Relaxed structures: amorphous SiO2/HfO2 with an oxide layer of 50% Al and 50% Th

Each slab has the added oxide between SiO2 below and HfO2 above. Learned potentials melted, quenched and relaxed it. DFT then relaxed only its middle, for up to 12 steps.

A slab (Al4Hf24O110Si24Th4), relaxed in r2SCAN:
166
Lattice="10.5 0 0 0 10.5 0 0 0 29" pbc="T T F"
O 3.696 0.195 5.293
O 1.957 2.213 5.331
O 0.95 10.071 5.38
O 6.264 9.827 5.493
O 7.103 7.134 5.666
O 8.821 9.131 5.676
Si 2.177 0.62 5.753
O 6.562 4.452 5.761
O 1.336 4.87 5.847
O 9.173 5.46 5.757
O 0.394 7.495 6.008
Si 5.102 0.3 6.149
O 3.919 3.954 6.106
Si 7.304 8.705 6.121
Si 2.313 3.588 6.197
Si 7.601 5.665 6.204
Si 10.387 9.056 6.164
O 5.554 1.892 6.269
Si 0.138 5.901 6.358
Si 5.445 3.518 6.564
O 2.238 0.575 7.362
O 4.855 10.169 7.634
O 2.057 3.175 7.745
O 6.982 8.707 7.735
O 10.259 9.547 7.707
O 7.612 5.646 7.826
O 0.058 5.784 7.972
O 5.776 3.847 8.153
Si 1.889 1.726 8.429
O 4.657 7.613 8.539
Si 5.565 8.991 8.499
O 0.335 1.472 8.825
Si 6.919 4.729 8.957
Si 10.296 10.442 9.035
O 8.704 0.265 9.346
Si 0.059 6.022 9.543
O 2.897 1.527 9.636
O 3.552 5.472 9.694
Si 4.748 6.592 9.809
O 1.381 6.966 9.814
O 6.127 5.802 9.911
O 6.071 9.649 9.867
O 7.905 3.953 9.974
O 9.197 6.34 10.289
O 0.624 9.743 10.252
Si 7.617 10.04 10.325
O 0.893 4.747 10.441
Si 2.219 5.758 10.523
O 8.369 8.629 10.473
O 4.999 2.376 11.036
Si 3.473 1.939 11.06
O 4.482 7.459 11.159
O 9.754 2.856 11.489
Si 8.901 7.507 11.475
O 7.336 0.42 11.611
Si 8.387 3.707 11.554
O 2.493 3.105 11.694
Si 0.784 9.129 11.758
Al 0.757 3.501 11.949
Al 6.271 1.693 12.04
O 10.427 7.763 11.967
O 3.39 0.647 12.061
O 2.586 6.022 12.091
O 2.316 8.667 12.088
Si 3.369 7.491 12.342
O 7.199 3.072 12.394
O 8.74 5.039 12.5
O 7.952 7.673 12.74
O 0.199 10.146 12.849
Si 3.913 0.827 13.583
O 5.463 1.303 13.594
O 0.98 3.958 13.622
O 4.016 7.336 13.787
Th 3.159 4.173 14.022
Si 8.408 5.107 14.126
O 2.987 1.903 14.345
Al 7.386 7.637 14.367
O 7.091 5.93 14.508
O 3.71 10.015 14.481
Hf 9.784 10.183 14.604
O 7.995 0.463 14.779
O 8.4 3.619 14.785
O 9.676 5.836 14.904
Al 4.499 8.538 14.983
O 0.278 1.289 15.145
O 6.196 8.62 15.174
O 4.96 3.626 15.424
O 8.669 8.333 15.472
Th 6.888 2.006 15.697
O 0.562 9.192 15.847
O 1.739 6.769 15.864
Th 10.479 3.545 16.005
O 2.334 4.038 15.977
Th 2.094 0.432 16.241
Hf 10.295 7.197 16.307
O 3.667 8.451 16.502
O 8.616 2.327 17.01
Si 2.824 7.177 16.967
Hf 4.048 3.787 17.198
Hf 7.348 8.821 17.212
O 6.31 0.122 17.384
O 3.59 1.845 17.372
O 10.396 5.448 17.444
O 3.67 5.879 17.507
O 6.332 7.196 17.519
O 0.879 2.129 17.588
O 9.191 7.681 18.076
O 9.325 10.362 18.147
O 5.715 4.279 18.226
O 2.082 7.537 18.391
O 2.131 10.42 18.444
Hf 9.273 1.828 18.871
O 2.711 3.82 18.935
Hf 5.816 6.053 19.013
O 9.139 3.772 19.129
Hf 2.311 1.864 19.179
Hf 9.359 5.641 19.243
O 7.218 9.037 19.31
Hf 5.791 0.044 19.427
Hf 2.382 5.658 19.432
O 4.44 9.11 19.558
Hf 9.257 9.216 19.689
Hf 2.472 9.082 19.8
O 7.612 1.215 19.921
O 7.577 6.306 19.926
O 4.119 1.301 19.984
O 0.504 1.492 20.029
O 0.586 6.143 20.049
O 4.076 6.456 20.022
O 0.557 8.774 20.22
O 2.338 5.178 21.607
O 5.84 5.178 21.604
O 9.335 5.177 21.606
O 2.33 10.428 21.607
O 5.835 10.428 21.607
O 9.334 10.427 21.608
O 2.339 2.455 21.807
O 5.841 2.456 21.804
O 9.338 2.456 21.805
O 2.338 7.707 21.802
O 5.837 7.706 21.799
O 9.338 7.705 21.802
Hf 0.587 1.344 22.093
Hf 4.09 1.345 22.092
Hf 7.588 1.343 22.093
Hf 0.588 6.594 22.089
Hf 4.087 6.594 22.087
Hf 7.587 6.594 22.086
Hf 2.339 3.929 23.194
Hf 5.841 3.933 23.192
Hf 9.338 3.929 23.193
Hf 2.336 9.181 23.192
Hf 5.836 9.178 23.191
Hf 9.336 9.18 23.192
O 0.587 2.783 23.621
O 4.091 2.786 23.618
O 7.589 2.787 23.618
O 0.589 5.225 23.562
O 4.09 5.226 23.561
O 7.588 5.229 23.564
O 0.587 8.034 23.614
O 4.088 8.034 23.615
O 7.585 8.035 23.611
O 0.585 10.475 23.566
O 4.085 10.476 23.564
O 7.586 10.476 23.568

A slab (Al4Hf24O110Si24Th4), relaxed in r2SCAN:
166
Lattice="10.5 0 0 0 10.5 0 0 0 29" pbc="T T F"
O 8.274 3.358 5.233
O 6.327 1.685 5.314
O 5.627 4.313 5.548
O 10.084 5.055 5.642
O 4.597 10.316 5.674
O 1.891 0.118 5.773
Si 6.782 3.162 5.805
O 0.167 2.249 5.947
Si 9.652 3.538 6.089
O 1.067 7.062 6.095
O 9.02 7.674 6.114
O 9.786 10.264 6.074
Si 5.993 0.391 6.242
O 7.184 9.766 6.176
O 3.271 8.268 6.314
O 3.303 5.57 6.389
Si 3.222 9.884 6.394
Si 0.534 0.724 6.476
Si 10.114 6.482 6.452
Si 8.67 9.215 6.605
Si 4.653 4.762 6.814
Si 2.508 6.942 6.806
O 6.888 3.154 7.433
O 4.352 3.371 7.65
O 9.363 3.619 7.672
O 5.704 0.952 7.766
O 5.41 5.811 7.78
O 3.261 10.345 7.946
O 9.987 6.098 8.044
O 0.81 0.624 8.106
Si 5.638 2.513 8.239
O 8.748 9.251 8.226
O 2.224 7.022 8.399
Si 9.175 4.836 8.711
O 6.569 7.898 8.724
Si 2.168 0.381 8.996
O 7.698 5.417 8.975
Si 6.348 6.304 8.98
O 2.241 4.626 9.398
Si 7.838 8.684 9.46
O 2.671 1.882 9.577
O 5.89 2.935 9.786
Si 1.933 6.194 9.776
O 9.768 4.077 9.99
O 8.646 7.519 10.186
O 1.952 9.853 10.191
Si 2.588 3.326 10.335
O 5.574 5.686 10.287
O 0.471 6.406 10.44
O 10.345 1.31 10.73
O 7.406 9.715 10.681
Si 5.471 4.142 10.84
Si 10.313 2.89 10.944
O 2.893 6.637 11.028
O 3.932 3.713 11.182
Si 9.724 7.027 11.279
O 1.342 3.28 11.392
O 10.204 8.352 12.036
Th 0.85 10.187 12.002
O 6.438 4.137 12.149
O 9.244 3.187 12.152
O 8.959 5.974 12.228
Si 7.314 10.068 12.285
Al 8.117 4.514 12.524
O 5.851 0.283 12.584
Si 2.775 6.697 12.633
O 8.46 0.608 12.796
O 3.022 0.762 12.767
O 2.299 8.171 13.175
O 7.59 8.744 13.242
O 1.504 5.805 13.326
O 4.122 6.095 13.326
Si 4.493 0.483 13.472
O 0.61 1.46 13.678
Hf 9.247 2.07 13.877
Al 2.361 1.812 14.099
O 2.727 3.528 14.166
O 8.202 3.97 14.227
O 4.298 9.576 14.248
Si 1.693 4.695 14.538
O 4.409 1.71 14.573
Si 8.397 8.481 14.659
O 9.938 8.951 14.778
O 0.251 4.031 14.926
Th 4.949 4.95 15.024
O 8.263 6.968 15.285
Th 1.517 7.837 15.34
O 8.544 1.49 15.639
O 2.62 5.584 15.582
O 5.603 7.004 15.611
O 7.282 9.259 15.711
O 2.104 1.164 15.764
Hf 9.006 4.976 15.803
Hf 5.04 8.914 15.886
O 6.992 5.013 16.34
O 0.092 6.369 16.3
O 5.345 0.399 16.627
O 3.458 8.063 16.733
Hf 3.731 1.694 16.833
Hf 7.347 0.451 16.865
O 4.923 3.36 17.143
Hf 7.084 6.973 17.168
O 9.454 3.639 17.3
Th 0.344 1.783 17.392
O 1.147 8.616 17.485
O 2.158 3.108 17.599
O 8.762 8.513 17.735
O 5.691 8.408 17.837
O 8.862 0.92 18.071
O 8.563 5.961 18.151
Hf 10.295 7.175 18.156
O 3.052 0.46 18.252
Al 4.161 7.226 18.253
O 5.583 6.036 18.398
O 3.024 5.946 18.658
O 6.83 0.069 18.895
Hf 5.48 4.132 18.957
Hf 1.964 9.589 19.119
O 0.433 0.316 19.169
Hf 9.159 4.29 19.204
Hf 2.055 4.36 19.19
O 0.326 5.564 19.252
Hf 8.86 9.787 19.296
O 7.276 3.447 19.535
Al 5.794 9.235 19.471
O 0.253 3.051 19.611
O 3.952 8.474 19.608
O 3.821 3.314 19.72
O 7.312 8.323 19.832
O 0.153 8.365 19.768
O 2.043 4.315 21.339
O 5.544 4.319 21.34
O 9.035 4.319 21.341
O 2.042 9.563 21.334
O 5.543 9.567 21.336
O 9.034 9.568 21.336
O 2.046 1.788 21.53
O 5.547 1.79 21.536
O 9.045 1.792 21.534
O 2.045 7.037 21.532
O 5.545 7.04 21.536
O 9.044 7.04 21.534
Hf 0.296 2.903 21.822
Hf 3.796 2.904 21.821
Hf 7.295 2.908 21.825
Hf 0.296 8.152 21.818
Hf 3.797 8.153 21.819
Hf 7.295 8.157 21.822
Hf 2.046 0.316 22.917
Hf 5.546 0.318 22.921
Hf 9.044 0.319 22.92
Hf 2.045 5.567 22.922
Hf 5.546 5.568 22.925
Hf 9.044 5.569 22.925
O 0.297 1.464 23.346
O 3.795 1.463 23.347
O 7.296 1.465 23.348
O 0.294 4.273 23.293
O 3.795 4.273 23.295
O 7.293 4.275 23.303
O 0.296 6.715 23.347
O 3.795 6.715 23.349
O 0.293 9.522 23.287
O 3.794 9.522 23.29
O 7.293 9.524 23.297
O 7.296 6.716 23.35

A slab (Al4Hf24O110Si24Th4), relaxed in r2SCAN:
166
Lattice="10.5 0 0 0 10.5 0 0 0 30" pbc="T T F"
O 10.432 10.447 5.447
O 2.629 0.649 5.548
O 0.204 5.222 5.545
O 7.85 9.579 5.571
O 0.784 2.546 5.726
O 2.8 4.302 5.665
O 8.093 5.905 5.736
O 5.471 4.987 5.777
O 6.049 7.687 5.93
O 9.876 7.841 5.899
O 5.212 10.276 5.944
Si 1.084 0.961 6.029
Si 1.238 4.073 6.126
Si 9.383 9.387 6.14
Si 6.55 6.152 6.243
Si 9.622 6.257 6.246
O 4.524 2.376 6.261
Si 6.425 9.243 6.328
Si 4.026 0.804 6.417
Si 4.257 4.004 6.36
O 1.032 0.646 7.617
O 1.184 4.244 7.738
O 9.28 9.691 7.745
O 6.723 6.075 7.838
O 3.598 0.367 7.95
O 4.113 4.438 7.918
O 9.85 6.064 7.864
O 6.734 9.429 7.93
Si 2.177 0.593 8.739
Si 8.024 10.09 8.694
O 7.815 1.216 8.784
Si 0.467 5.274 8.758
O 5.628 2.714 9.064
Si 4.66 4 9.365
O 1.435 6.396 9.368
Si 6.721 6.185 9.492
O 2.05 1.906 9.63
O 2.135 9.809 9.747
Si 6.932 2.107 9.777
O 10.463 4.341 9.956
O 5.535 5.202 9.952
O 8.055 5.674 10.31
O 6.489 7.576 10.315
O 8.182 9.69 10.252
O 7.901 3.193 10.413
O 3.534 3.735 10.482
Si 1.666 6.732 10.909
O 6.531 1.165 11.014
Si 2.622 2.495 11.035
O 3.242 6.76 11.146
Si 1.826 9.548 11.308
Si 7.983 4.455 11.393
O 1.003 8.123 11.4
Si 0.285 4.258 11.534
Si 7.423 10.426 11.509
O 0.897 0.191 11.886
O 3.424 1.458 11.913
O 1.332 3.102 11.86
Si 6.566 7.891 11.938
O 0.951 5.695 11.96
O 6.2 9.504 12.067
O 3.212 9.087 12.184
O 9.352 4.246 12.272
O 6.774 4.602 12.437
Si 3.738 7.508 12.501
O 5.29 7.201 12.625
O 8.502 0.162 12.67
O 7.856 7.796 12.88
Al 10.207 0.297 13.121
O 5.917 2.332 13.541
Si 5.81 3.966 13.582
O 4.336 4.569 13.601
Th 4.261 0.356 13.726
O 2.97 6.894 13.773
O 10.248 9.16 13.956
Th 0.701 7.051 14.395
O 2.329 0.009 14.598
O 10.295 1.148 14.61
Hf 8.168 9.082 14.563
O 4.687 8.903 14.745
Al 3.537 5.451 14.896
O 6.971 0.156 14.995
O 6.469 4.153 15.095
O 9.21 7.045 15.245
O 1.79 5.317 15.402
Hf 6.518 2.027 15.531
Hf 0.729 10.257 15.673
O 4.572 1.461 15.752
O 6.886 7.947 15.849
O 4.741 6.496 15.859
Si 5.239 8.092 15.992
O 1.355 8.219 16.182
O 3.812 4.223 16.337
O 9.157 9.477 16.384
O 8.127 2.226 16.678
Hf 5.742 4.949 16.94
Al 1.91 4.419 16.961
Al 3.869 2.428 17.054
Hf 8.507 7.228 17.068
O 2.095 2.656 17.226
O 7.776 5.329 17.244
O 5.621 2.966 17.512
O 4.863 8.669 17.474
O 1.297 0.006 17.579
O 0.165 4.515 17.56
Hf 8.855 3.633 18.096
Th 8.345 0.415 18.173
O 2.466 5.394 18.407
O 7.6 8.555 18.383
O 10.057 1.936 18.542
O 10.005 7.426 18.471
Th 2.056 8.513 18.51
O 3.789 1.424 18.626
O 5.473 5.986 18.61
Hf 1.538 1.574 18.943
O 7.429 2.347 19.255
Hf 5.731 8.411 19.43
Hf 0.555 5.155 19.531
Hf 5.459 2.039 19.635
O 9.138 4.786 19.637
O 3.852 7.68 19.655
Hf 3.993 5.553 19.848
O 6.214 10.441 19.872
O 9.162 10.048 19.988
O 1.482 3.391 20.056
O 4.503 3.676 20.052
O 1.364 6.952 20.099
Hf 9.045 8.165 20.079
O 1.672 10.325 20.06
O 7.26 7.27 20.384
O 5.187 5.701 21.622
O 5.391 8.719 21.562
O 0.24 5.204 21.721
O 10.465 8.424 21.683
O 2.639 8.694 21.821
O 0.213 1.591 21.856
O 5.451 1.728 21.878
O 2.717 5.232 21.881
O 2.656 1.576 21.967
Hf 1.816 3.439 22.108
Hf 1.61 6.894 22.127
Hf 6.643 10.389 22.114
O 7.911 4.932 22.17
Hf 1.528 10.39 22.191
Hf 6.852 6.759 22.298
O 7.887 8.784 22.341
O 7.962 1.3 22.766
Hf 4.126 8.667 23.235
Hf 6.764 3.237 23.256
Hf 9.49 5.118 23.354
Hf 4.246 5.367 23.39
Hf 9.549 8.459 23.392
Hf 4.178 1.48 23.488
Hf 9.723 1.78 23.487
O 0.487 3.443 23.634
O 3.403 3.444 23.559
O 0.296 6.87 23.696
O 2.983 6.984 23.725
O 5.475 7.196 23.672
O 5.422 10.203 23.684
O 8.356 6.81 23.815
O 2.872 10.327 23.797
O 10.395 10.355 23.84
O 8.574 3.39 24.196
O 5.935 4.723 24.176
O 5.704 2.171 24.496

A slab (Al4Hf24O110Si24Th4), relaxed in r2SCAN:
166
Lattice="10.5 0 0 0 10.5 0 0 0 29" pbc="T T F"
O 8.019 7.15 5.145
O 6.321 9.27 5.25
O 5.318 6.712 5.397
O 4.869 4.063 5.538
O 8.17 0.663 5.6
Si 6.573 7.713 5.723
O 5.598 1.404 5.772
O 0.346 6.641 5.792
Si 6.651 0.181 6.037
O 3.066 2.214 5.95
O 2.818 5.676 6.044
Si 4.449 5.534 6.138
O 0.367 1.914 6.189
Si 9.285 6.987 6.184
Si 4.62 2.615 6.27
O 8.524 3.012 6.37
Si 9.27 1.555 6.465
O 1.88 10.378 6.516
Si 1.857 1.486 6.747
Si 1.638 6.504 6.794
O 9.398 8.479 6.836
O 8.886 5.684 7.066
O 2.342 7.92 7.114
O 6.735 7.722 7.343
Si 8.494 4.187 7.482
O 6.513 10.289 7.635
O 4.791 5.529 7.733
Si 1.972 9.331 7.749
O 9.37 0.597 7.789
O 4.869 2.918 7.872
Si 9.541 9.507 8.092
O 7.057 4.287 8.182
O 2.27 1.735 8.335
O 1.124 5.967 8.261
O 9.59 3.572 8.51
Si 5.484 4.293 8.527
Si 6.81 8.898 8.453
O 0.569 9.319 8.585
O 3.149 9.835 8.741
O 8.335 9.146 9.051
O 2.334 3.942 9.643
Si 1.325 5.232 9.679
Si 2.037 2.326 9.788
O 6.243 8.315 9.827
Si 9.836 3.337 10.074
O 5.298 4.603 10.109
O 0.492 2.219 10.266
O 10.454 4.798 10.441
Si 2.973 10.146 10.436
O 2.916 1.289 10.654
O 1.933 6.314 10.733
O 8.576 2.797 10.929
O 8.94 7.438 10.93
Si 7.367 7.914 11.022
O 1.661 9.394 11.026
O 4.232 9.743 11.43
Si 5.543 5.344 11.543
O 6.543 6.599 11.571
O 7.495 9.225 11.958
Si 2.472 5.731 12.164
O 4.092 5.897 12.172
Th 0.113 8.26 12.166
Si 8.91 2.288 12.449
O 2.006 4.222 12.465
O 6.053 4.305 12.632
O 9.47 0.794 12.67
O 9.994 3.376 12.98
Si 4.597 9.918 13.013
O 5.302 0.863 13.3
O 1.912 6.788 13.252
O 1.481 1.775 13.425
O 7.555 2.373 13.352
Si 1.069 3.315 13.481
O 5.6 8.72 13.627
Al 7.386 9.087 13.685
Al 0.216 0.665 13.883
O 0.74 9.488 13.877
O 8.7 7.981 14.026
O 3.326 9.572 13.952
Si 6.574 1.341 14.194
Hf 6.634 4.333 14.498
Th 3.926 7.22 14.614
O 7.363 0.043 14.697
O 8.255 5.253 14.828
O 1.11 3.949 14.931
O 5.517 5.807 15.073
Al 8.846 6.819 15.322
O 6.215 2.41 15.395
O 0.252 0.723 15.649
Hf 2.063 9.976 15.597
O 0.001 6.549 15.927
Al 1.216 5.243 16.008
O 3.134 0.976 16.092
O 2.863 5.808 16.176
O 2.98 8.332 16.295
O 8.219 7.443 16.891
O 0.723 4.787 17.643
Th 6.636 1.484 17.735
O 8.502 2.73 17.669
O 8.438 0.046 17.81
Th 10.318 1.413 17.789
O 5.102 7.832 17.755
O 1.569 10.145 17.783
O 5.128 5.35 17.889
O 4.983 10.448 17.863
O 8.372 5.323 18.044
Hf 10.029 6.55 18.008
Hf 3.398 6.733 17.956
Hf 3.263 1.104 18.056
Hf 6.743 6.633 18.124
O 4.578 2.595 18.276
O 1.457 7.257 18.321
O 1.847 2.451 18.481
O 9.919 8.143 19.256
Hf 8.461 3.935 19.449
Hf 1.441 8.998 19.448
Hf 5.055 9.202 19.411
Hf 1.257 4.098 19.454
Hf 5.065 4.139 19.45
O 6.913 8.117 19.469
Hf 8.453 9.487 19.49
O 6.728 2.916 19.556
O 3.342 8.084 19.601
O 10.147 2.87 19.689
O 3.148 5.133 19.687
O 3.211 0.103 19.886
O 6.683 0.146 19.899
O 10.263 0.076 19.869
O 6.671 5.454 19.93
O 10.194 5.455 19.907
O 1.449 4.231 21.561
O 4.944 4.232 21.563
O 8.454 4.235 21.563
O 1.444 9.482 21.555
O 4.954 9.483 21.556
O 8.449 9.484 21.556
O 1.453 1.51 21.744
O 4.947 1.511 21.749
O 8.45 1.51 21.749
O 1.45 6.756 21.753
O 4.949 6.759 21.751
O 8.447 6.759 21.751
Hf 3.199 0.393 22.034
Hf 6.699 0.394 22.037
Hf 10.201 0.391 22.036
Hf 3.199 5.64 22.046
Hf 6.698 5.643 22.043
Hf 10.198 5.64 22.046
Hf 1.452 2.975 23.142
Hf 4.948 2.976 23.144
Hf 8.452 2.976 23.142
Hf 1.449 8.226 23.14
Hf 4.95 8.227 23.14
Hf 8.449 8.23 23.14
O 3.195 4.266 23.519
O 6.699 4.269 23.514
O 10.204 4.269 23.52
O 3.197 9.517 23.502
O 6.701 9.522 23.512
O 10.198 9.52 23.511
O 3.199 1.823 23.569
O 6.699 1.829 23.565
O 10.203 1.826 23.562
O 3.201 7.077 23.572
O 6.698 7.079 23.569
O 10.197 7.079 23.568

A slab (Al4Hf24O110Si24Th4), relaxed in r2SCAN:
166
Lattice="10.5 0 0 0 10.5 0 0 0 29" pbc="T T F"
O 5.676 0.878 5.149
O 5.989 3.707 5.282
O 4.788 8.552 5.365
O 7.83 5.786 5.557
O 5.156 6.067 5.912
Si 5.959 2.256 6.032
O -0.001 6.681 6.004
O 2.629 6.923 6.044
Si 5.198 10.013 5.968
Si 6.423 5.077 6.058
Si 4.192 7.309 6.271
O 2.158 2.069 6.426
O 1.403 4.589 6.421
Si 8.938 6.659 6.412
O 8.448 8.192 6.405
O 8.978 0.225 6.64
O 3.774 10.405 6.638
O 7.445 2.252 6.655
Si 1.363 6.176 6.744
O 10.113 2.678 6.947
O 6.44 9.789 6.99
O 4.737 2.256 7.132
Si 1.163 3.161 7.108
Si 3.377 1.341 7.222
Si 8.029 9.513 7.198
Si 8.837 1.728 7.252
O 6.666 4.734 7.652
O 8.926 6.031 7.922
O 4.245 7.67 7.869
O 1.363 6.406 8.372
O 6.693 7.176 8.493
Si 7.486 5.762 8.606
O 2.813 1.052 8.719
O 1.645 3.34 8.663
O 8.263 9.516 8.808
O 8.643 1.626 8.86
Si 5.213 7.354 9.11
O 0.686 8.805 9.306
Si 1.954 2.058 9.651
Si 0.783 7.193 9.668
Si 8.259 0.319 9.8
O 0.768 0.998 9.984
O 7.65 5.376 10.157
O 9.832 6.775 10.215
O 5.391 8.583 10.212
O 4.568 6.37 10.261
Si 0.426 9.985 10.375
O 7.035 0.759 10.686
O 9.403 10.261 10.896
O 1.711 7.032 10.996
O 2.492 2.571 11.053
Si 8.842 5.914 11.148
Si 4.785 7.601 11.38
O 9.573 4.623 11.733
O 1.179 9.476 11.76
O 3.58 8.375 12.092
O 4.723 1.903 12.192
Si 2.005 8.076 12.209
O 8.3 6.906 12.329
Si 3.195 2.278 12.494
O 5.745 7.091 12.556
Th 6.699 1.351 12.782
O 10.336 2.437 12.993
O 7.096 9.364 13.03
Si 7.11 7.743 13.1
Si 9.562 3.834 13.173
O 2.573 1.044 13.379
O 3.098 3.637 13.377
O 7.964 3.472 13.472
Th 0.057 0.328 13.589
O 1.666 7.774 13.729
O 8.416 0.714 14.156
O 5.506 4.041 14.336
O 10.068 4.887 14.276
O 9.623 8.974 14.567
Si 3.937 4.199 14.663
O 7.377 7.634 14.7
O 5.61 0.8 14.849
Al 7.957 9.538 14.753
Al 7.093 3.89 14.964
O 3.471 5.703 14.993
O 1.121 0.868 15.489
Th 9.332 6.604 15.489
Th 3.5 0.758 15.577
Hf 2.57 7.338 15.609
O 3.609 3.195 15.927
O 3.625 8.969 15.941
O 7.316 2.581 16.15
O 7.714 5.058 16.084
Al 6.546 1.029 16.374
O 0.713 7.675 16.354
O 7.454 9.977 16.416
Si 0.715 1.551 16.904
O 0.022 2.958 16.934
O 5.164 1.619 17.446
O 10.33 0.399 17.606
O 2.26 1.655 17.571
O 2.818 6.902 17.619
O 8.83 7.327 17.59
Hf 7.571 3.802 17.846
O 5.664 7.307 17.919
O 5.622 4.412 18.009
Hf 3.836 3.38 18.08
Hf 0.307 8.792 18.055
O 2.184 9.621 18.147
O 5.532 9.809 18.089
O 2.032 4.348 18.192
O 9.358 4.733 18.163
Hf 3.955 8.516 18.32
Hf 7.255 8.674 18.275
Al 0.358 3.722 18.563
O 7.664 1.962 18.785
O 9.06 9.363 18.827
O 0.498 7.266 19.341
Hf 5.536 0.812 19.435
Hf 2.116 0.749 19.512
Hf 9.218 0.755 19.484
O 0.372 2.137 19.488
Hf 2.226 6 19.451
Hf 5.656 6.013 19.477
Hf 9.149 6.233 19.512
O 3.839 2.072 19.611
O 7.419 4.778 19.838
O 7.386 7.298 19.796
O 3.928 4.753 19.869
O 3.898 7.281 19.875
O 0.419 4.855 20.03
O 0.511 10.071 20.031
O 3.904 10.053 19.953
O 7.212 10.182 19.97
O 2.153 0.719 21.614
O 5.653 0.723 21.615
O 9.146 0.724 21.615
O 2.154 5.969 21.613
O 5.652 5.972 21.613
O 9.146 5.973 21.614
O 2.158 3.443 21.805
O 5.658 3.446 21.811
O 9.157 3.447 21.811
O 2.159 8.694 21.806
O 5.659 8.696 21.811
O 9.157 8.698 21.811
Hf 0.408 4.56 22.097
Hf 3.908 4.561 22.098
Hf 7.406 4.563 22.1
Hf 0.408 9.81 22.098
Hf 3.909 9.81 22.099
Hf 7.407 9.813 22.102
Hf 2.158 1.974 23.198
Hf 5.658 1.975 23.2
Hf 9.157 1.977 23.2
Hf 2.158 7.223 23.196
Hf 5.658 7.223 23.199
Hf 9.157 7.226 23.199
O 0.405 0.681 23.567
O 3.908 0.68 23.57
O 7.403 0.684 23.575
O 0.41 3.122 23.624
O 3.906 3.122 23.625
O 7.409 3.125 23.626
O 0.405 5.93 23.566
O 3.908 5.929 23.569
O 7.403 5.933 23.572
O 0.41 8.371 23.623
O 3.907 8.371 23.625
O 7.409 8.374 23.627
